Relaxed structures: LaFeIrSi2

In LaFeIrSi2, one La atom in 5 was replaced by Ca or Nd. All runs used one cell of 25 atoms, in which the atoms and the lattice relaxed.

Ca substituting for La in LaFeIrSi2 (I-4m2), 1 in 5, relaxed in r2SCAN:
{"group": "I-4", "cell": {"a": 9.141, "c": 10.085}, "sites": [["Ca", "2a", 0, 0, 0], ["Fe", "2c", 0, 0.5, 0.25], ["Fe", "8g", 0.0993, 0.8004, 0.7499], ["Ir", "2d", 0, 0.5, 0.75], ["Ir", "8g", 0.0992, 0.8009, 0.2491], ["La", "8g", 0.1003, 0.3014, 0.4997], ["Si", "4e", 0, 0, 0.3638], ["Si", "8g", 0.1001, 0.2994, 0.8638], ["Si", "8g", 0.1009, 0.2994, 0.1368]]}

Ca substituting for La in LaFeIrSi2 (I-4m2), 1 in 5, relaxed in PBEsol:
{"group": "I-4", "cell": {"a": 9.067, "c": 9.984}, "sites": [["Ca", "2a", 0, 0, 0], ["Fe", "2c", 0, 0.5, 0.25], ["Fe", "8g", 0.0991, 0.8005, 0.7502], ["Ir", "2d", 0, 0.5, 0.75], ["Ir", "8g", 0.099, 0.8011, 0.2489], ["La", "8g", 0.1, 0.3012, 0.4998], ["Si", "4e", 0, 0, 0.3674], ["Si", "8g", 0.1004, 0.2997, 0.8673], ["Si", "8g", 0.1012, 0.2996, 0.1335]]}
